Relaxed structures from a DFT study of Ir(acac)3 adsorbed on Ir(111) precovered with 5.0 O per nm²

They can include metastable forms and reference structures, such as a clean host or a free molecule. Learned potentials proposed many of the starting structures, and made any amorphous part.

A slab (C15H21Ir151O14), relaxed in rev-vdW-DF2 with the first 100 atoms held:
201
Lattice="13.643 0 0 -6.8215 11.8152 0 0 0 32.5" pbc="T T F"
Ir 1.364 0.788 6
Ir 4.093 0.788 6
Ir 6.821 0.788 6
Ir 9.55 0.788 6
Ir 12.279 0.788 6
Ir 0 3.151 6
Ir 2.729 3.151 6
Ir 5.457 3.151 6
Ir 8.186 3.151 6
Ir 10.914 3.151 6
Ir -1.364 5.514 6
Ir 1.364 5.514 6
Ir 4.093 5.514 6
Ir 6.822 5.514 6
Ir 9.55 5.514 6
Ir -2.729 7.877 6
Ir 0 7.877 6
Ir 2.729 7.877 6
Ir 5.457 7.877 6
Ir 8.186 7.877 6
Ir -4.093 10.24 6
Ir -1.364 10.24 6
Ir 1.364 10.24 6
Ir 4.093 10.24 6
Ir 6.822 10.24 6
Ir 0 0 8.228
Ir 2.729 0 8.228
Ir 5.457 0 8.228
Ir 8.186 0 8.228
Ir 10.914 0 8.228
Ir -1.364 2.363 8.228
Ir 1.364 2.363 8.228
Ir 4.093 2.363 8.228
Ir 6.822 2.363 8.228
Ir 9.55 2.363 8.228
Ir -2.729 4.726 8.228
Ir 0 4.726 8.228
Ir 2.729 4.726 8.228
Ir 5.457 4.726 8.228
Ir 8.186 4.726 8.228
Ir -4.093 7.089 8.228
Ir -1.364 7.089 8.228
Ir 1.364 7.089 8.228
Ir 4.093 7.089 8.228
Ir 6.821 7.089 8.228
Ir -5.457 9.452 8.228
Ir -2.729 9.452 8.228
Ir 0 9.452 8.228
Ir 2.729 9.452 8.228
Ir 5.457 9.452 8.228
Ir 0 1.575 10.456
Ir 2.729 1.575 10.456
Ir 5.457 1.575 10.456
Ir 8.186 1.575 10.456
Ir 10.914 1.575 10.456
Ir -1.364 3.938 10.456
Ir 1.364 3.938 10.456
Ir 4.093 3.938 10.456
Ir 6.822 3.938 10.456
Ir 9.55 3.938 10.456
Ir -2.729 6.301 10.456
Ir 0 6.301 10.456
Ir 2.729 6.301 10.456
Ir 5.457 6.301 10.456
Ir 8.186 6.301 10.456
Ir -4.093 8.665 10.456
Ir -1.364 8.665 10.456
Ir 1.364 8.665 10.456
Ir 4.093 8.665 10.456
Ir 6.821 8.665 10.456
Ir -5.457 11.027 10.456
Ir -2.729 11.027 10.456
Ir 0 11.027 10.456
Ir 2.729 11.027 10.456
Ir 5.457 11.027 10.456
Ir 1.364 0.788 12.684
Ir 4.093 0.788 12.684
Ir 6.821 0.788 12.684
Ir 9.55 0.788 12.684
Ir 12.279 0.788 12.684
Ir 0 3.151 12.684
Ir 2.729 3.151 12.684
Ir 5.457 3.151 12.684
Ir 8.186 3.151 12.684
Ir 10.914 3.151 12.684
Ir -1.364 5.514 12.684
Ir 1.364 5.514 12.684
Ir 4.093 5.514 12.684
Ir 6.822 5.514 12.684
Ir 9.55 5.514 12.684
Ir -2.729 7.877 12.684
Ir 0 7.877 12.684
Ir 2.729 7.877 12.684
Ir 5.457 7.877 12.684
Ir 8.186 7.877 12.684
Ir -4.093 10.24 12.684
Ir -1.364 10.24 12.684
Ir 1.364 10.24 12.684
Ir 4.093 10.24 12.684
Ir 6.822 10.24 12.684
Ir 0.017 0.002 14.908
Ir 2.724 0.007 14.905
Ir 8.179 0.018 14.904
Ir 10.922 0.001 14.943
Ir -1.36 2.362 14.872
Ir 1.36 2.368 14.913
Ir 4.094 2.359 14.912
Ir 6.799 2.35 14.902
Ir 9.561 2.351 14.902
Ir -0.013 4.71 14.902
Ir 2.74 4.716 14.9
Ir 8.18 4.719 14.904
Ir 10.896 4.732 14.923
Ir -4.09 7.106 14.897
Ir -1.349 7.078 14.896
Ir 1.368 7.104 14.897
Ir 4.088 7.068 14.925
Ir 6.804 7.094 14.919
Ir -5.439 9.446 14.889
Ir -0.016 9.446 14.898
Ir -2.723 9.456 14.864
Ir 2.723 9.46 14.876
Ir 5.451 9.466 14.892
Ir -1.365 11.812 14.935
Ir 5.447 4.727 14.985
Ir 4.067 8.642 17.049
Ir 0.059 1.607 17.142
Ir 2.728 1.629 17.124
Ir 8.167 1.576 17.114
Ir 1.303 3.905 17.12
Ir 6.796 3.921 17.114
Ir -1.382 3.971 17.11
Ir -2.724 6.306 17.095
Ir 0.021 6.294 17.105
Ir 2.719 6.323 17.117
Ir 8.162 6.321 17.052
Ir -1.336 8.625 17.123
Ir 6.816 8.649 17.069
Ir 1.345 8.674 17.114
Ir -2.705 11.006 17.079
Ir -0.037 11.012 17.121
Ir 2.71 11.033 17.122
Ir 5.44 1.525 17.183
Ir 10.886 1.535 17.21
Ir 4.114 3.942 17.163
Ir 9.525 4.009 17.179
Ir 5.452 6.339 17.239
Ir -4.11 8.616 17.201
Ir 5.388 10.986 17.191
Ir -5.433 11.06 17.174
O 12.368 0.823 18.443
O 10.943 3.193 18.442
O 1.369 5.498 18.438
O 6.785 10.162 18.439
O 8.13 3.136 18.462
O -2.66 7.82 18.469
O 1.349 10.243 18.46
O -4.029 10.273 18.453
C 3.351 1.984 19.132
C 4.702 1.312 19.223
O 3.534 3.419 19.164
H 4.568 0.21 19.264
C 5.651 6.797 19.542
H 8.37 6.856 19.539
H 6.166 7.762 19.494
H 4.177 9.05 19.496
H 2.127 0.409 19.918
H 1.378 2.027 20.043
H 8.607 5.125 20.024
C 6.547 5.731 19.953
C 2.32 1.471 20.125
C 4.308 6.958 20.076
H 2.654 8.334 20.144
C 7.999 6.028 20.165
C 3.748 8.339 20.224
H -0.122 11.589 20.16
H 7.614 1.289 20.297
O 6.179 4.561 20.271
C 5.53 1.58 20.402
O 3.588 6.032 20.56
C 6.734 0.741 20.678
Ir 4.304 4.195 20.88
H 2.694 1.556 21.159
H 8.101 6.348 21.219
H 4.025 8.701 21.232
O 5.235 2.437 21.292
O 2.461 3.896 21.614
H 6.86 0.611 21.761
H 0.059 4.783 22.276
O 5.046 4.968 22.596
C 2.091 4.353 22.754
H 0.33 3.139 22.865
C 0.619 4.189 23.015
C 4.295 5.206 23.617
C 2.921 4.954 23.717
H 0.34 4.508 24.025
H 5.533 6.742 24.45
H 2.442 5.253 24.647
C 5.035 5.816 24.776
H 5.824 5.126 25.11
H 4.371 6.039 25.618

A slab (C15H21Ir151O14), relaxed in rev-vdW-DF2 with the first 100 atoms held:
201
Lattice="13.643 0 0 -6.8215 11.8152 0 0 0 32.5" pbc="T T F"
Ir 1.364 0.788 6
Ir 4.093 0.788 6
Ir 6.821 0.788 6
Ir 9.55 0.788 6
Ir 12.279 0.788 6
Ir 0 3.151 6
Ir 2.729 3.151 6
Ir 5.457 3.151 6
Ir 8.186 3.151 6
Ir 10.914 3.151 6
Ir -1.364 5.514 6
Ir 1.364 5.514 6
Ir 4.093 5.514 6
Ir 6.822 5.514 6
Ir 9.55 5.514 6
Ir -2.729 7.877 6
Ir 0 7.877 6
Ir 2.729 7.877 6
Ir 5.457 7.877 6
Ir 8.186 7.877 6
Ir -4.093 10.24 6
Ir -1.364 10.24 6
Ir 1.364 10.24 6
Ir 4.093 10.24 6
Ir 6.822 10.24 6
Ir 0 0 8.228
Ir 2.729 0 8.228
Ir 5.457 0 8.228
Ir 8.186 0 8.228
Ir 10.914 0 8.228
Ir -1.364 2.363 8.228
Ir 1.364 2.363 8.228
Ir 4.093 2.363 8.228
Ir 6.822 2.363 8.228
Ir 9.55 2.363 8.228
Ir -2.729 4.726 8.228
Ir 0 4.726 8.228
Ir 2.729 4.726 8.228
Ir 5.457 4.726 8.228
Ir 8.186 4.726 8.228
Ir -4.093 7.089 8.228
Ir -1.364 7.089 8.228
Ir 1.364 7.089 8.228
Ir 4.093 7.089 8.228
Ir 6.821 7.089 8.228
Ir -5.457 9.452 8.228
Ir -2.729 9.452 8.228
Ir 0 9.452 8.228
Ir 2.729 9.452 8.228
Ir 5.457 9.452 8.228
Ir 0 1.575 10.456
Ir 2.729 1.575 10.456
Ir 5.457 1.575 10.456
Ir 8.186 1.575 10.456
Ir 10.914 1.575 10.456
Ir -1.364 3.938 10.456
Ir 1.364 3.938 10.456
Ir 4.093 3.938 10.456
Ir 6.822 3.938 10.456
Ir 9.55 3.938 10.456
Ir -2.729 6.301 10.456
Ir 0 6.301 10.456
Ir 2.729 6.301 10.456
Ir 5.457 6.301 10.456
Ir 8.186 6.301 10.456
Ir -4.093 8.665 10.456
Ir -1.364 8.665 10.456
Ir 1.364 8.665 10.456
Ir 4.093 8.665 10.456
Ir 6.821 8.665 10.456
Ir -5.457 11.027 10.456
Ir -2.729 11.027 10.456
Ir 0 11.027 10.456
Ir 2.729 11.027 10.456
Ir 5.457 11.027 10.456
Ir 1.364 0.788 12.684
Ir 4.093 0.788 12.684
Ir 6.821 0.788 12.684
Ir 9.55 0.788 12.684
Ir 12.279 0.788 12.684
Ir 0 3.151 12.684
Ir 2.729 3.151 12.684
Ir 5.457 3.151 12.684
Ir 8.186 3.151 12.684
Ir 10.914 3.151 12.684
Ir -1.364 5.514 12.684
Ir 1.364 5.514 12.684
Ir 4.093 5.514 12.684
Ir 6.822 5.514 12.684
Ir 9.55 5.514 12.684
Ir -2.729 7.877 12.684
Ir 0 7.877 12.684
Ir 2.729 7.877 12.684
Ir 5.457 7.877 12.684
Ir 8.186 7.877 12.684
Ir -4.093 10.24 12.684
Ir -1.364 10.24 12.684
Ir 1.364 10.24 12.684
Ir 4.093 10.24 12.684
Ir 6.822 10.24 12.684
Ir 0.019 0.015 14.926
Ir 2.725 0.007 14.908
Ir 8.178 0.018 14.898
Ir -1.367 2.368 14.873
Ir 1.353 2.371 14.936
Ir 4.098 2.361 14.914
Ir 6.802 2.355 14.903
Ir 9.563 2.358 14.905
Ir -0.003 4.724 14.872
Ir 2.732 4.707 14.925
Ir 8.172 4.725 14.883
Ir 10.91 4.726 14.927
Ir -4.086 7.101 14.902
Ir -1.352 7.076 14.898
Ir 1.365 7.108 14.898
Ir 4.088 7.066 14.926
Ir 6.807 7.096 14.921
Ir -0.017 9.446 14.896
Ir -5.44 9.45 14.888
Ir -2.723 9.455 14.864
Ir 2.721 9.457 14.868
Ir 5.454 9.464 14.891
Ir -1.367 11.814 14.935
Ir 4.092 11.8 14.921
Ir 5.448 4.726 14.985
Ir 4.07 8.642 17.048
Ir 2.765 1.609 17.133
Ir 8.195 1.592 17.101
Ir 10.894 1.553 17.105
Ir 6.817 3.925 17.132
Ir 9.591 3.946 17.133
Ir -2.722 6.248 17.119
Ir 0.024 6.328 17.115
Ir 2.728 6.34 17.102
Ir 8.165 6.32 17.05
Ir -1.339 8.626 17.12
Ir 1.353 8.684 17.107
Ir 6.823 8.652 17.069
Ir -2.7 11.004 17.081
Ir -0.035 11.012 17.119
Ir 2.704 11.022 17.111
Ir 5.469 1.525 17.189
Ir 0.034 1.567 17.201
Ir 1.38 3.943 17.17
Ir 4.113 3.94 17.159
Ir -1.441 3.984 17.172
Ir 5.472 6.338 17.241
Ir -4.104 8.612 17.191
Ir 5.373 10.977 17.174
Ir -5.434 11.077 17.178
O 12.211 0.797 18.449
O -0.085 3.21 18.433
O 1.387 5.581 18.449
O 6.789 10.166 18.437
O 8.214 3.161 18.455
O -2.665 7.801 18.453
O 1.347 10.249 18.46
O -4.029 10.265 18.45
C 3.391 1.974 19.139
C 4.744 1.307 19.231
O 3.576 3.409 19.167
H 4.616 0.205 19.271
C 5.673 6.801 19.541
H 8.392 6.864 19.514
H 6.187 7.767 19.491
H 4.2 9.053 19.506
H 2.171 0.399 19.93
C 6.574 5.737 19.948
H 8.635 5.134 20.001
C 2.362 1.462 20.134
H 1.42 2.019 20.059
C 8.028 6.036 20.146
C 4.331 6.958 20.075
H 2.671 8.328 20.133
C 3.765 8.336 20.224
H -0.07 11.598 20.172
H 7.656 1.304 20.287
O 6.211 4.568 20.274
C 5.573 1.584 20.407
O 3.612 6.029 20.555
C 6.783 0.754 20.682
Ir 4.336 4.196 20.88
H 2.741 1.549 21.166
H 8.141 6.362 21.198
H 4.029 8.693 21.238
O 5.275 2.442 21.295
O 2.49 3.896 21.604
H 6.919 0.634 21.765
H 0.082 4.792 22.196
O 5.064 4.982 22.596
C 2.104 4.382 22.726
H 0.342 3.173 22.853
C 0.628 4.228 22.968
C 4.299 5.246 23.601
C 2.923 5.005 23.686
H 0.331 4.585 23.96
H 5.505 6.814 24.421
H 2.431 5.328 24.601
C 5.025 5.882 24.755
H 5.827 5.212 25.097
H 4.355 6.1 25.593

A slab (C15H21Ir151O14), relaxed in rev-vdW-DF2 with the first 100 atoms held:
201
Lattice="13.643 0 0 -6.8215 11.8152 0 0 0 32.5" pbc="T T F"
Ir 1.364 0.788 6
Ir 4.093 0.788 6
Ir 6.821 0.788 6
Ir 9.55 0.788 6
Ir 12.279 0.788 6
Ir 0 3.151 6
Ir 2.729 3.151 6
Ir 5.457 3.151 6
Ir 8.186 3.151 6
Ir 10.914 3.151 6
Ir -1.364 5.514 6
Ir 1.364 5.514 6
Ir 4.093 5.514 6
Ir 6.822 5.514 6
Ir 9.55 5.514 6
Ir -2.729 7.877 6
Ir 0 7.877 6
Ir 2.729 7.877 6
Ir 5.457 7.877 6
Ir 8.186 7.877 6
Ir -4.093 10.24 6
Ir -1.364 10.24 6
Ir 1.364 10.24 6
Ir 4.093 10.24 6
Ir 6.822 10.24 6
Ir 0 0 8.228
Ir 2.729 0 8.228
Ir 5.457 0 8.228
Ir 8.186 0 8.228
Ir 10.914 0 8.228
Ir -1.364 2.363 8.228
Ir 1.364 2.363 8.228
Ir 4.093 2.363 8.228
Ir 6.822 2.363 8.228
Ir 9.55 2.363 8.228
Ir -2.729 4.726 8.228
Ir 0 4.726 8.228
Ir 2.729 4.726 8.228
Ir 5.457 4.726 8.228
Ir 8.186 4.726 8.228
Ir -4.093 7.089 8.228
Ir -1.364 7.089 8.228
Ir 1.364 7.089 8.228
Ir 4.093 7.089 8.228
Ir 6.821 7.089 8.228
Ir -5.457 9.452 8.228
Ir -2.729 9.452 8.228
Ir 0 9.452 8.228
Ir 2.729 9.452 8.228
Ir 5.457 9.452 8.228
Ir 0 1.575 10.456
Ir 2.729 1.575 10.456
Ir 5.457 1.575 10.456
Ir 8.186 1.575 10.456
Ir 10.914 1.575 10.456
Ir -1.364 3.938 10.456
Ir 1.364 3.938 10.456
Ir 4.093 3.938 10.456
Ir 6.822 3.938 10.456
Ir 9.55 3.938 10.456
Ir -2.729 6.301 10.456
Ir 0 6.301 10.456
Ir 2.729 6.301 10.456
Ir 5.457 6.301 10.456
Ir 8.186 6.301 10.456
Ir -4.093 8.665 10.456
Ir -1.364 8.665 10.456
Ir 1.364 8.665 10.456
Ir 4.093 8.665 10.456
Ir 6.821 8.665 10.456
Ir -5.457 11.027 10.456
Ir -2.729 11.027 10.456
Ir 0 11.027 10.456
Ir 2.729 11.027 10.456
Ir 5.457 11.027 10.456
Ir 1.364 0.788 12.684
Ir 4.093 0.788 12.684
Ir 6.821 0.788 12.684
Ir 9.55 0.788 12.684
Ir 12.279 0.788 12.684
Ir 0 3.151 12.684
Ir 2.729 3.151 12.684
Ir 5.457 3.151 12.684
Ir 8.186 3.151 12.684
Ir 10.914 3.151 12.684
Ir -1.364 5.514 12.684
Ir 1.364 5.514 12.684
Ir 4.093 5.514 12.684
Ir 6.822 5.514 12.684
Ir 9.55 5.514 12.684
Ir -2.729 7.877 12.684
Ir 0 7.877 12.684
Ir 2.729 7.877 12.684
Ir 5.457 7.877 12.684
Ir 8.186 7.877 12.684
Ir -4.093 10.24 12.684
Ir -1.364 10.24 12.684
Ir 1.364 10.24 12.684
Ir 4.093 10.24 12.684
Ir 6.822 10.24 12.684
Ir 2.742 0.012 14.918
Ir 5.459 0.004 14.871
Ir 8.185 -0.001 14.923
Ir 10.908 0.001 14.875
Ir 13.637 0.003 14.906
Ir -1.362 2.388 14.902
Ir 4.078 2.377 14.927
Ir 6.831 2.36 14.871
Ir 9.564 2.36 14.903
Ir -2.729 4.729 14.931
Ir -0.01 4.723 14.909
Ir 2.714 4.73 14.923
Ir 5.471 4.717 14.895
Ir 8.19 4.743 14.897
Ir -1.355 7.092 14.901
Ir 1.37 7.079 14.91
Ir 4.092 7.109 14.896
Ir 6.804 7.081 14.898
Ir 9.547 7.084 14.865
Ir -5.45 9.444 14.902
Ir -2.739 9.44 14.891
Ir -0.001 9.435 14.924
Ir 2.723 9.459 14.875
Ir 5.453 9.462 14.949
Ir 1.371 2.37 14.984
Ir -5.426 11.031 17.049
Ir 8.198 1.526 17.138
Ir -0.002 1.6 17.114
Ir 5.452 1.604 17.051
Ir 10.927 1.594 17.113
Ir 4.131 3.916 17.104
Ir 6.85 3.927 17.109
Ir 9.555 3.974 17.11
Ir 0.014 6.246 17.133
Ir -2.758 6.289 17.08
Ir 2.716 6.28 17.15
Ir 5.47 6.27 17.112
Ir 8.146 6.292 17.125
Ir 1.342 8.649 17.115
Ir 6.809 8.651 17.111
Ir -2.717 11.033 17.087
Ir 0.053 11.053 17.123
Ir 2.769 1.54 17.236
Ir 1.359 3.923 17.161
Ir -1.403 3.961 17.18
Ir -1.305 8.632 17.172
Ir -4.117 8.705 17.199
Ir 4.147 8.657 17.214
Ir 5.522 11.023 17.196
Ir 2.668 11.071 17.165
O 8.197 3.125 18.442
O 4.142 5.458 18.447
O -2.715 7.816 18.439
O 2.679 7.9 18.444
O -1.338 10.322 18.436
O 4.019 10.312 18.434
O 12.289 0.843 18.465
O 8.107 7.847 18.47
C 0.015 5.526 19.137
O 1.165 4.648 19.17
C -1.241 4.691 19.226
H -2.131 5.354 19.264
H 3.633 0.209 19.492
C 3.051 1.136 19.543
H 5.737 1.303 19.478
H -5.07 10.561 19.531
H -0.743 7.369 19.925
C 1.682 0.884 19.956
H 6.957 11.211 20.031
C 3.857 2.222 20.074
H 5.871 2.981 20.128
C 0.084 6.674 20.131
H 1.037 7.211 20.057
C 5.336 2.027 20.211
H 10.075 3.723 20.16
C -5.601 11.291 20.164
O 0.849 1.783 20.279
H 10.932 2.175 20.296
C -1.419 3.836 20.402
O 3.411 3.306 20.561
C 10.896 3.211 20.678
Ir 1.461 3.595 20.884
H 5.523 1.605 21.216
H -0.033 6.303 21.163
H -5.364 11.038 21.216
O -0.529 3.662 21.291
O 2.123 5.344 21.607
H 10.72 3.166 21.761
H 4.087 6.99 22.192
O 1.773 2.572 22.6
C 2.734 5.436 22.731
H 2.563 7.565 22.877
C 3.338 6.79 22.974
C 2.38 3.103 23.607
C 2.861 4.415 23.692
H 3.81 6.864 23.96
H 3.124 1.273 24.432
H 3.384 4.68 24.609
C 2.561 2.158 24.764
H 1.577 1.805 25.105
H 3.087 2.628 25.602

A slab (C15H21Ir151O14), relaxed in rev-vdW-DF2 with the first 100 atoms held:
201
Lattice="13.643 0 0 -6.8215 11.8152 0 0 0 32.5" pbc="T T F"
Ir 1.364 0.788 6
Ir 4.093 0.788 6
Ir 6.821 0.788 6
Ir 9.55 0.788 6
Ir 12.279 0.788 6
Ir 0 3.151 6
Ir 2.729 3.151 6
Ir 5.457 3.151 6
Ir 8.186 3.151 6
Ir 10.914 3.151 6
Ir -1.364 5.514 6
Ir 1.364 5.514 6
Ir 4.093 5.514 6
Ir 6.822 5.514 6
Ir 9.55 5.514 6
Ir -2.729 7.877 6
Ir 0 7.877 6
Ir 2.729 7.877 6
Ir 5.457 7.877 6
Ir 8.186 7.877 6
Ir -4.093 10.24 6
Ir -1.364 10.24 6
Ir 1.364 10.24 6
Ir 4.093 10.24 6
Ir 6.822 10.24 6
Ir 0 0 8.228
Ir 2.729 0 8.228
Ir 5.457 0 8.228
Ir 8.186 0 8.228
Ir 10.914 0 8.228
Ir -1.364 2.363 8.228
Ir 1.364 2.363 8.228
Ir 4.093 2.363 8.228
Ir 6.822 2.363 8.228
Ir 9.55 2.363 8.228
Ir -2.729 4.726 8.228
Ir 0 4.726 8.228
Ir 2.729 4.726 8.228
Ir 5.457 4.726 8.228
Ir 8.186 4.726 8.228
Ir -4.093 7.089 8.228
Ir -1.364 7.089 8.228
Ir 1.364 7.089 8.228
Ir 4.093 7.089 8.228
Ir 6.821 7.089 8.228
Ir -5.457 9.452 8.228
Ir -2.729 9.452 8.228
Ir 0 9.452 8.228
Ir 2.729 9.452 8.228
Ir 5.457 9.452 8.228
Ir 0 1.575 10.456
Ir 2.729 1.575 10.456
Ir 5.457 1.575 10.456
Ir 8.186 1.575 10.456
Ir 10.914 1.575 10.456
Ir -1.364 3.938 10.456
Ir 1.364 3.938 10.456
Ir 4.093 3.938 10.456
Ir 6.822 3.938 10.456
Ir 9.55 3.938 10.456
Ir -2.729 6.301 10.456
Ir 0 6.301 10.456
Ir 2.729 6.301 10.456
Ir 5.457 6.301 10.456
Ir 8.186 6.301 10.456
Ir -4.093 8.665 10.456
Ir -1.364 8.665 10.456
Ir 1.364 8.665 10.456
Ir 4.093 8.665 10.456
Ir 6.821 8.665 10.456
Ir -5.457 11.027 10.456
Ir -2.729 11.027 10.456
Ir 0 11.027 10.456
Ir 2.729 11.027 10.456
Ir 5.457 11.027 10.456
Ir 1.364 0.788 12.684
Ir 4.093 0.788 12.684
Ir 6.821 0.788 12.684
Ir 9.55 0.788 12.684
Ir 12.279 0.788 12.684
Ir 0 3.151 12.684
Ir 2.729 3.151 12.684
Ir 5.457 3.151 12.684
Ir 8.186 3.151 12.684
Ir 10.914 3.151 12.684
Ir -1.364 5.514 12.684
Ir 1.364 5.514 12.684
Ir 4.093 5.514 12.684
Ir 6.822 5.514 12.684
Ir 9.55 5.514 12.684
Ir -2.729 7.877 12.684
Ir 0 7.877 12.684
Ir 2.729 7.877 12.684
Ir 5.457 7.877 12.684
Ir 8.186 7.877 12.684
Ir -4.093 10.24 12.684
Ir -1.364 10.24 12.684
Ir 1.364 10.24 12.684
Ir 4.093 10.24 12.684
Ir 6.822 10.24 12.684
Ir 0.018 0.015 14.926
Ir 2.725 0.006 14.908
Ir 8.178 0.018 14.898
Ir -1.367 2.368 14.873
Ir 1.353 2.37 14.936
Ir 4.098 2.361 14.914
Ir 6.801 2.355 14.903
Ir 9.563 2.358 14.905
Ir -0.003 4.723 14.872
Ir 2.732 4.707 14.925
Ir 8.171 4.725 14.883
Ir 10.909 4.726 14.927
Ir -4.087 7.1 14.902
Ir -1.352 7.076 14.898
Ir 1.365 7.108 14.898
Ir 4.088 7.065 14.926
Ir 6.806 7.096 14.922
Ir -5.44 9.45 14.888
Ir -0.018 9.446 14.896
Ir -2.723 9.455 14.864
Ir 2.721 9.457 14.868
Ir 5.454 9.463 14.892
Ir -1.367 11.814 14.935
Ir 4.092 11.8 14.921
Ir 5.447 4.726 14.985
Ir 4.069 8.641 17.048
Ir 2.765 1.608 17.131
Ir 8.194 1.592 17.101
Ir 10.894 1.553 17.105
Ir 6.816 3.925 17.132
Ir 9.59 3.945 17.133
Ir -2.722 6.248 17.119
Ir 0.023 6.327 17.115
Ir 2.728 6.34 17.102
Ir 8.165 6.32 17.051
Ir -1.339 8.626 17.12
Ir 1.353 8.684 17.107
Ir 6.822 8.651 17.07
Ir -2.7 11.004 17.081
Ir -0.035 11.011 17.119
Ir 2.704 11.022 17.111
Ir 5.469 1.525 17.189
Ir 0.034 1.567 17.201
Ir 1.379 3.943 17.17
Ir 4.112 3.94 17.159
Ir -1.441 3.984 17.172
Ir 5.471 6.337 17.241
Ir -4.104 8.611 17.191
Ir 5.373 10.977 17.174
Ir -5.435 11.076 17.178
O 12.211 0.796 18.449
O -0.086 3.21 18.433
O 1.387 5.581 18.449
O 6.788 10.166 18.437
O -4.029 10.265 18.45
O 8.213 3.161 18.455
O -2.666 7.801 18.453
O 1.347 10.249 18.46
C 3.389 1.97 19.137
C 4.743 1.306 19.23
O 3.573 3.406 19.166
H 4.617 0.204 19.27
C 5.666 6.797 19.543
H 8.384 6.856 19.513
H 6.18 7.763 19.493
H 4.195 9.05 19.507
H 2.173 0.392 19.925
H 8.626 5.128 20.008
C 6.566 5.734 19.954
C 2.361 1.456 20.131
H 1.417 2.01 20.056
C 8.021 6.032 20.149
C 4.323 6.955 20.076
H 2.665 8.326 20.13
C 3.758 8.334 20.224
H -0.068 11.603 20.174
H 7.653 1.312 20.292
O 6.202 4.567 20.285
C 5.568 1.584 20.409
O 3.604 6.027 20.556
C 6.781 0.759 20.685
Ir 4.324 4.193 20.882
H 2.738 1.542 21.164
H 8.135 6.363 21.199
H 4.019 8.69 21.239
O 5.264 2.439 21.298
O 2.473 3.889 21.591
H 6.916 0.639 21.768
H 0.057 4.746 22.159
O 5.039 4.974 22.606
C 2.079 4.365 22.714
H 0.326 3.143 22.849
C 0.603 4.203 22.946
C 4.266 5.229 23.608
C 2.891 4.982 23.683
H 0.294 4.574 23.93
H 5.448 6.804 24.448
H 2.393 5.297 24.599
C 4.983 5.86 24.77
H 5.796 5.198 25.103
H 4.31 6.058 25.611
